Relaxed structures: amorphous Hf65Ga35 oxide

A learned potential made each cell by melting and quenching, and DFT then relaxed it at 0 K.

A cell of the glass, with its volume free (Ga12Hf23O64), relaxed in r2SCAN+rVV10:
99
Lattice="10.5356 0 0 0 10.5356 0 0 0 10.5356" pbc="T T T"
O 3.775 10.431 0.109
O 0.837 1.164 0.154
Hf 9.99 2.666 0.233
Hf 1.84 5.252 0.215
O 2.072 7.287 0.349
O 3.914 5.291 0.579
O 6.87 9.535 0.711
Ga 7.743 0.596 0.871
Hf 2.715 1.537 0.925
Ga 6.754 3.344 1.137
O 2.219 3.498 1.209
O 8.574 4.154 1.224
O 6.968 6.844 1.251
O 0.546 5.725 1.695
O 9.145 10.433 1.821
Hf 8.744 8.341 1.888
O 4.346 2.185 1.999
Hf 5.357 8.445 1.998
O 7.05 1.776 2.107
O 10.217 2.501 2.245
Hf 3.92 4.201 2.313
O 3.244 8.585 2.349
O 0.132 8.634 2.389
O 5.924 4.33 2.528
Hf 1.6 7.383 2.521
O 1.963 0.6 2.596
Ga 0.074 0.661 2.65
O 8.886 6.461 2.772
Hf 9.906 4.597 2.942
O 2.841 5.731 3.047
O 4.977 10.216 3.053
Ga 5.578 1.407 3.165
O 5.186 6.917 3.161
Hf 6.941 6.007 3.266
O 7.222 8.657 3.268
Ga 3.121 10.051 3.61
O 8.167 4.319 4.008
O 3.164 3.329 4.056
O 0.643 6.327 4.162
O 0.552 3.765 4.419
O 10.488 0.623 4.529
Hf 2.216 5.058 4.826
O 1.972 9.04 4.796
O 5.612 1.916 4.933
O 9.48 8.403 5.027
O 7.046 6.737 5.245
Hf 7.5 8.703 5.316
O 3.694 0.235 5.414
Ga 0.315 2.216 5.394
Ga 0.293 9.591 5.586
Hf 3.594 2.316 5.775
Ga 8.143 3.975 5.773
O 3.192 6.799 5.775
Ga 10.405 6.8 5.774
O 5.488 9.066 6.054
O 7.789 0.043 6.157
O 3.497 4.249 6.301
O 9.399 2.782 6.432
Hf 3.434 8.77 6.354
Hf 5.891 0.558 6.522
O 9.132 5.542 6.47
O 1.736 1.934 6.57
O 1.105 5.378 6.59
O 6.662 4.557 6.692
O 0.63 8.09 6.921
Ga 7.433 6.294 7.087
O 10.433 0.002 7.25
O 8.029 8.112 7.398
O 4.693 2.022 7.49
O 7.099 2.006 7.549
Hf 3.149 5.721 7.567
Hf 8.818 1.175 7.941
O 2.955 10.076 7.937
Hf 10.388 4.548 8.029
O 3.507 7.646 8.179
Hf 6.278 3.63 8.53
O 5.76 10.211 8.525
Hf 1.442 0.838 8.551
O 10.457 2.367 8.641
O 4.785 5.097 8.555
Hf 9.996 8.485 8.586
O 8.345 4.29 8.725
O 1.866 4.831 8.817
O 9.934 6.434 8.771
O 6.873 6.677 8.979
O 8.549 9.973 9.003
Ga 4.629 1.063 9.253
Hf 6.922 8.745 9.326
O 2.922 1.923 9.41
O 1.037 9.41 9.448
Hf 2.998 8.744 9.791
O 8.369 1.729 10.092
O 5.753 2.319 10.08
O 10.433 4.51 10.167
Ga 5.306 6.082 10.157
Hf 8.461 5.73 10.274
O 6.571 4.668 10.372
O 8.878 7.877 10.41
O 4.942 7.951 10.428

A cell of the glass, with its volume free (Ga12Hf23O64), relaxed in r2SCAN+rVV10:
99
Lattice="10.56 0 0 0 10.56 0 0 0 10.56" pbc="T T T"
O 1.474 6.838 0.031
O 5.714 6.688 0.054
Hf 6.967 2.111 0.22
Hf 4.192 9.363 0.345
O 4.865 0.879 0.415
Hf 3.467 6.092 0.483
O 2.325 10.244 0.497
O 8.144 0.464 0.882
Ga 1.069 3.093 0.93
O 8.264 7.76 0.862
Hf 10.27 7.143 1.072
O 2.826 2.587 1.152
O 0.14 9.126 1.244
O 0.367 1.347 1.316
O 5.538 3.025 1.345
O 7.392 5.357 1.412
O 6.06 9.12 1.396
O 3.727 7.784 1.593
O 7.893 2.846 1.987
Hf 6.543 7.135 2.058
O 0.067 3.713 2.31
O 2.243 5.556 2.341
O 4.942 5.739 2.325
Hf 4.268 1.723 2.418
O 3.938 10.175 2.4
Hf 1.802 10.109 2.485
Hf 9.445 1.913 2.712
Hf 6.477 4.215 2.869
O 10.1 6.497 2.925
Ga 5.713 9.687 3.206
O 2.414 1.303 3.428
Hf 3.46 6.756 3.464
O 7.557 8.793 3.525
O 0.001 0.156 3.56
O 5.753 0.884 3.648
O 2.093 8.447 3.553
O 4.784 3.208 3.731
O 7.174 6.1 3.705
Hf 0.748 4.905 3.825
O 8.243 0.966 4.138
O 5.112 8.084 4.065
Ga 8.761 6.639 4.493
Hf 9.014 9.738 4.466
O 10.135 2.725 4.55
O 7.391 3.588 4.608
O 1.992 3.615 4.827
Hf 1.224 1.611 5.034
Ga 6.81 1.837 4.986
O 4.149 5.478 4.96
O 1.87 6.415 5.001
O 9.728 5.208 5.147
O 10.027 8.059 5.196
Ga 1.33 8.281 5.284
Hf 3.911 3.318 5.527
O 1.455 10.168 5.579
Ga 6.044 8.056 5.72
Ga 9.002 3.632 5.838
O 7.736 7.347 6.028
O 5.407 1.981 6.215
O 6.1 9.813 6.339
O 2.803 1.721 6.35
O 8.878 9.95 6.494
O 8.068 2.19 6.635
Hf 3.251 6.254 6.628
O 2.399 8.25 6.904
O 0.303 1.321 7.046
O 4.932 7.328 7.02
O 3.966 4.369 7.213
Hf 2.127 0.025 7.45
O 10.132 4.009 7.54
Hf 8.948 8.145 7.485
Hf 5.611 0.574 7.716
Hf 8.922 0.887 7.833
O 10.494 7.137 8.018
O 2.019 5.816 8.15
O 6.314 5.544 8.4
O 3.85 0.207 8.501
Ga 0.479 2.674 8.493
Ga 5.142 4.231 8.617
Ga 0.252 5.36 8.735
Ga 5.576 7.414 8.799
Ga 1.782 7.648 8.778
O 1.217 9.45 8.843
O 5.354 2.424 8.911
O 7.585 7.644 8.85
O 7.218 0.697 8.983
O 1.827 1.48 9.117
O 9.255 9.609 9.134
O 5.711 9.272 9.394
O 9.82 1.599 9.469
O 3.627 7.656 9.535
O 7.633 3.657 9.815
O 0.972 3.894 9.848
Hf 3.603 2.116 9.928
O 3.877 4.327 10.009
Hf 7.602 5.63 10.029
O 9.612 5.843 10.137
Hf 0.309 10.535 10.306
Hf 7.543 9.413 10.373

A cell of the glass, with its volume free (Ga12Hf22O62), relaxed in r2SCAN+rVV10:
96
Lattice="10.6302 0 0 0 10.6302 0 0 0 10.6302" pbc="T T T"
O 5.064 5.578 0.028
O 5.265 9.711 0.107
O 10.088 10.007 0.09
O 8.203 6.852 0.43
Ga 3.985 2.869 0.55
O 0.502 4.528 0.561
Hf 9.717 3.23 0.673
O 7.615 4.223 0.923
Ga 6.706 2.517 1.029
O 2.99 6.727 1.079
O 3.676 1.128 1.192
O 7.608 9.454 1.203
Hf 1.651 8.188 1.43
O 2.894 4.045 1.488
O 10.311 7.867 1.488
O 5.704 7.574 1.568
Hf 6.086 5.577 1.802
Ga 10.298 0.002 1.881
O 10.629 1.828 1.891
O 5.316 3.513 2.025
O 1.468 10.103 2.062
O 6.769 1.209 2.314
Hf 5.875 9.749 2.324
O 3.844 9.057 2.446
Hf 8.591 8.06 2.615
O 9.732 4.08 2.662
O 7.462 6.163 3.146
Hf 2.979 0.273 3.203
O 4.561 5.785 3.232
O 9.402 9.75 3.171
Hf 0.652 3.026 3.447
Hf 3.701 3.96 3.404
O 1.896 7.452 3.436
O 2.56 2.233 3.474
Ga 3.779 7.475 3.524
O 6.867 8.73 3.736
O 4.953 0.369 3.767
Ga 8.766 5.084 3.882
O 9.726 6.889 3.94
Ga 6.171 1.831 4.003
O 1.875 4.697 4.079
O 7.698 3.666 4.623
O 10.462 1.856 4.69
O 5.16 3.284 4.736
Hf 0.802 6.315 4.714
O 2.275 10.392 4.925
O 7.425 1.148 5.236
O 4.422 7.81 5.166
Ga 6.207 7.848 5.25
O 10.082 4.752 5.314
Hf 9.017 2.442 5.836
Hf 6.401 4.373 6.185
O 6.864 6.375 6.257
O 6.938 8.961 6.604
O 0.813 6.631 6.698
Hf 2.698 0.167 6.771
O 4.713 0.622 6.791
Hf 6.654 0.296 6.903
O 2.77 2.382 6.921
O 10.556 3.064 7.145
O 8.258 3.965 7.052
O 6.288 2.529 7.219
O 4.625 4.477 7.302
Hf 10.088 4.999 7.489
O 2.861 8.995 7.517
O 0.909 0.657 7.644
O 8.639 1.229 7.594
Ga 7.376 7.65 7.89
Hf 4.411 2.445 8.044
Hf 1.723 7.654 8.243
Hf 1.39 2.65 8.426
O 8.89 6.588 8.462
O 0.107 8.875 8.489
O 1.112 4.752 8.606
Ga 5.014 5.612 8.73
Hf 10.05 0.182 8.83
Hf 7.551 2.732 8.832
O 6.707 4.719 8.778
O 6.538 0.644 8.881
O 5.817 7.385 8.889
O 3.209 0.979 8.953
O 3.298 6.502 9.047
O 8.217 9.138 9.023
O 9.159 4.051 9.395
O 3.1 3.486 9.552
O 0.111 1.883 9.803
Ga 7.976 5.446 9.926
O 5.56 2.631 10.066
O 0.927 7.061 10.121
Hf 9.693 7.997 10.146
Ga 7.062 10.065 10.17
O 2.773 8.95 10.401
Ga 3.592 10.603 10.393
Hf 2.169 5.22 10.482
O 8.176 1.807 10.587
Hf 4.503 7.666 10.578

A cell of the glass, with its volume free (Ga12Hf22O62), relaxed in r2SCAN+rVV10:
96
Lattice="10.6236 0 0 0 10.6236 0 0 0 10.6236" pbc="T T T"
O 5.255 3.969 0.051
O 2.172 5.395 0.112
Hf 3.214 3.743 0.322
Ga 5.489 8.225 0.263
O 1.116 7.616 0.389
O 1.959 10.075 0.38
Hf 10.604 9.31 0.553
Hf 8.586 1.388 0.735
O 3.54 1.691 0.708
O 10.109 5.279 0.771
O 10.515 0.794 0.9
O 8.714 9.67 1.157
Hf 5.251 0.746 1.325
Hf 1.735 1.167 1.488
O 1.51 3.183 1.522
O 7.439 5.472 1.45
Hf 2.921 6.814 1.467
O 5.148 6.912 1.747
O 6.033 9.407 1.666
O 3.677 4.919 1.949
Hf 5.7 4.724 1.98
O 9.321 2.947 2.091
O 5.742 2.558 2.181
Hf 0.138 4.395 2.408
O 7.855 0.956 2.64
O 0.16 9.015 2.642
O 3.352 8.494 2.754
O 1.24 6.198 2.899
Hf 8.736 9.693 3.204
O 4.607 0.406 3.258
Hf 5.411 8.411 3.275
O 1.909 0.764 3.375
Hf 9.007 2.139 3.914
O 5.809 4.351 3.952
O 9.373 4.934 4.04
Ga 3.032 10.018 3.959
O 6.377 6.851 4.143
Hf 0.605 7.681 4.095
O 9.141 7.785 4.067
Hf 5.323 2.265 4.196
O 0.358 3.074 4.17
O 9.697 0.368 4.329
O 3.576 3.04 4.312
O 6.983 9.532 4.346
Ga 8.16 6.309 4.51
Ga 1.991 2.426 4.843
O 7.352 2.517 4.976
O 2.025 8.805 5.07
O 4.559 9.1 5.078
O 3.465 6.345 5.292
Hf 5.254 5.59 5.455
Ga -0.001 4.56 5.587
O 0.212 6.452 5.793
O 2.365 0.892 5.864
O 5.114 1.046 5.872
Ga 6.039 10.082 5.853
O 7.452 5.599 6.129
O 1.601 3.775 6.242
Ga 7.487 3.702 6.413
Hf 3.445 7.982 6.439
O 10.598 9.213 6.609
O 9.394 3.712 6.687
O 5.416 4.023 6.697
Ga 1.007 0.088 6.847
O 5.327 7.102 6.985
O 9.999 0.986 7.074
Ga 3.729 0.782 7.223
O 8.59 7.977 7.213
O 6.965 10.166 7.52
Hf 10.611 7.375 7.646
O 4.21 9.584 7.628
O 2.052 8.08 7.926
Hf 9.035 9.94 7.858
O 7.345 2.685 7.964
Ga 1.787 4.053 8.047
Hf 7.079 6.938 7.989
O 2.127 0.336 8.329
O 1.045 5.738 8.315
Hf 9.458 2.465 8.391
O 4.857 1.584 8.482
Hf 5.533 3.503 8.662
O 3.438 3.828 8.847
O 6.863 5.163 8.916
Ga 6.012 0.218 9.002
O 0.598 3.056 9.018
O 9.337 6.341 9.115
O 10.231 8.93 9.177
O 8.934 0.686 9.362
Hf 2.912 9.312 9.378
O 6.73 7.982 9.599
Ga 0.577 6.064 10.111
O 8.636 3.156 10.214
O 4.749 10.05 10.18
Hf 8.321 5.092 10.401
O 3.733 7.7 10.399
O 6.691 1.092 10.547

A cell of the glass, with its volume free (Ga12Hf23O64), relaxed in r2SCAN+rVV10:
99
Lattice="10.6578 0 0 0 10.6578 0 0 0 10.6578" pbc="T T T"
Hf 3.108 6.159 0.02
Hf 4.386 3.103 0.102
O 8.61 5.291 0.107
O 0.069 0.958 0.223
O 4.81 7.187 0.226
O 8.139 2.125 0.382
O 1.298 5.126 0.444
O 7.129 8.216 0.432
Hf 0.201 9.433 0.412
O 1.79 7.587 0.737
O 4.565 0.478 0.9
Ga 6.332 1.227 0.881
O 2.481 2.418 0.953
Hf 5.188 9.203 1.082
Hf 10.178 5.877 1.196
O 9.759 7.834 1.195
Hf 7.65 4.038 1.443
O 3.707 4.625 1.529
O 6.524 5.699 1.627
O 10.416 3.525 1.668
O 6.867 10.388 1.75
Hf 9.598 1.638 1.833
O 5.739 2.908 1.768
Hf 1.691 3.927 2.005
O 9.512 10.265 1.983
O 1.36 9.816 2.096
Hf 8.164 8.848 2.151
O 3.776 8.651 2.417
Hf 1.953 7.931 2.672
O 8.782 5.346 2.771
O 6.186 8.173 2.837
O 0.729 6.027 2.945
O 8.236 2.656 3.004
Ga 4.561 3.678 3.158
Hf 6.916 6.389 3.513
O 10.593 1.41 3.602
O 8.594 7.67 3.738
Ga 0.88 10.495 3.743
O 2.698 4.008 3.826
O 5.504 4.985 4.013
Ga 4.764 8.349 4.197
O 0.739 8.643 4.246
O 3.166 7.128 4.261
O 4.795 10.099 4.526
O 4.956 2.565 4.659
Hf 9.84 6.148 4.676
Hf 9.039 2.257 4.894
Ga 2.646 5.436 4.99
O 2.127 0.206 5.05
O 8.285 0.454 5.188
O 7.71 5.606 5.238
O 9.891 4.283 5.391
O 5.884 7.353 5.405
Hf 4.129 0.929 5.512
O 1.099 6.26 5.614
Ga 1.79 8.01 5.661
Hf 6.09 4.138 5.833
O 7.511 2.841 6.102
O 10.587 2.068 6.231
O 3.876 5.165 6.43
O 9.365 7.278 6.423
O 2.742 2.148 6.524
Ga 7.298 0.256 6.682
O 3.328 8.196 6.691
Hf 1.247 0.695 6.894
Hf 7.321 6.951 6.867
O 5.467 0.548 6.981
O 0.958 9.073 6.973
Ga 10.464 3.741 7.132
Ga 4.203 6.772 7.412
O 7.598 9.183 7.382
O 5.256 3.243 7.493
O 10.006 0.019 7.607
O 7.056 5.035 7.555
O 1.37 4.411 7.689
Hf 3.134 3.597 7.79
O 3.058 10.549 7.814
Hf 9.695 8.693 7.883
O 7.698 1.19 8.266
O 5.744 7.015 8.325
Hf 7.059 3.172 8.522
O 9.202 3.272 8.474
Hf 2.26 8.813 8.561
Ga 4.733 0.557 8.736
O 0.911 1.74 8.671
O 2.934 6.941 8.842
O 8.157 7.36 8.883
Hf 9.555 1.291 9.108
O 3.453 1.996 9.249
O 0.386 8.281 9.303
Ga 7.31 9.143 9.346
O 3.709 4.553 9.552
O 5.547 9.72 9.588
O 5.828 1.883 9.781
O 9.013 9.904 9.806
Ga 1.926 1.273 10.202
O 6.344 4.274 10.188
Hf 6.691 6.361 10.173
O 2.035 10.064 10.167

A cell of the glass, with its volume free (Ga12Hf22O62), relaxed in r2SCAN+rVV10:
96
Lattice="10.475 0 0 0 10.475 0 0 0 10.475" pbc="T T T"
O 7.982 2.642 0.004
O 1.387 5.856 0.234
Hf 1.2 3.145 0.283
O 4.199 6.258 0.303
Hf 2.521 7.442 0.403
O 1.243 9.064 0.498
O 6.028 4.391 0.846
O 1.884 1.347 1.017
Ga 5.623 9.596 0.963
O 3.823 10.066 1.043
Hf 8.397 4.264 1.106
O 9.751 0.672 1.166
Hf 4.106 4.278 1.183
O 6.886 0.389 1.642
O 10.176 3.179 1.703
Ga 10.443 9.509 1.672
O 4.658 2.373 1.901
O 7.214 6.091 1.916
O 8.876 8.582 1.865
O 2.22 3.954 1.959
O 9.764 5.778 2.057
Ga 3.319 1.059 2.229
O 2.134 7.084 2.395
O 7.417 3.29 2.701
Hf 1.022 5.204 2.84
Ga 8.589 6.97 2.807
O 6.013 8.658 2.774
O 4.43 5.538 2.924
Ga 7.708 9.57 2.992
Hf 6.207 1.693 3.183
Hf 10.453 1.741 3.174
Hf 6.274 4.884 3.433
O 0.587 10.077 3.361
O 8.649 0.689 3.575
O 2.018 1.797 3.576
O 4.399 0.608 3.759
Ga 3.366 6.826 3.77
O 0.147 3.804 4.019
O 8.089 5.315 4.284
O 8.339 7.999 4.346
O 5.352 3.211 4.369
O 6.608 10.468 4.542
O 2.083 5.677 4.593
Ga 5.459 8.964 4.597
O 3.778 8.29 4.732
Ga 0.737 9.586 5.089
Hf 3.207 1.545 5.168
O 10.063 1.774 5.316
O 5.849 5.578 5.405
O 7.598 2.532 5.469
Hf 9.254 3.889 5.461
Hf 8.227 0.634 5.654
O 9.912 5.834 5.934
Hf 7.839 6.681 5.904
O 2.261 10.453 5.853
O 1.248 8.11 5.957
O 6.181 7.961 6.103
Hf 5.971 3.59 6.36
Hf 1.343 6.165 6.428
O 9.895 10.055 6.425
O 1.997 2.523 6.515
O 4.58 2.033 6.622
O 7.702 4.717 6.943
Ga 4.964 6.393 6.923
O 3.249 6.962 7.044
O 7.101 0.05 7.165
Hf 0.348 1.467 7.335
O 9.932 3.397 7.268
Hf 2.917 8.919 7.253
O 4.501 4.55 7.437
O 8.444 7.857 7.394
O 4.727 9.673 7.419
O 1.715 4.797 7.917
Ga 9.997 8.789 8.041
Ga 5.488 0.933 8.08
O 6.543 2.625 8.105
Hf 3.14 3.165 8.076
O 1.182 10.038 8.231
O 0.535 7.197 8.273
Hf 6.797 8.822 8.281
O 5.997 6.827 8.393
O 9.145 1.462 8.531
Hf 8.344 3.495 8.593
O 3.794 1.298 8.947
O 1.375 2.02 9.05
Ga 0.504 5.583 9.134
O 3.102 8.692 9.307
O 8.75 9.392 9.303
O 6.315 0.071 9.599
O 10.067 4.128 9.83
O 7.883 5.227 9.784
Hf 2.387 0.131 9.887
O 3.089 3.708 10.042
Hf 8.25 0.653 10.261
Hf 6.222 6.275 10.372
O 6.41 8.249 10.445
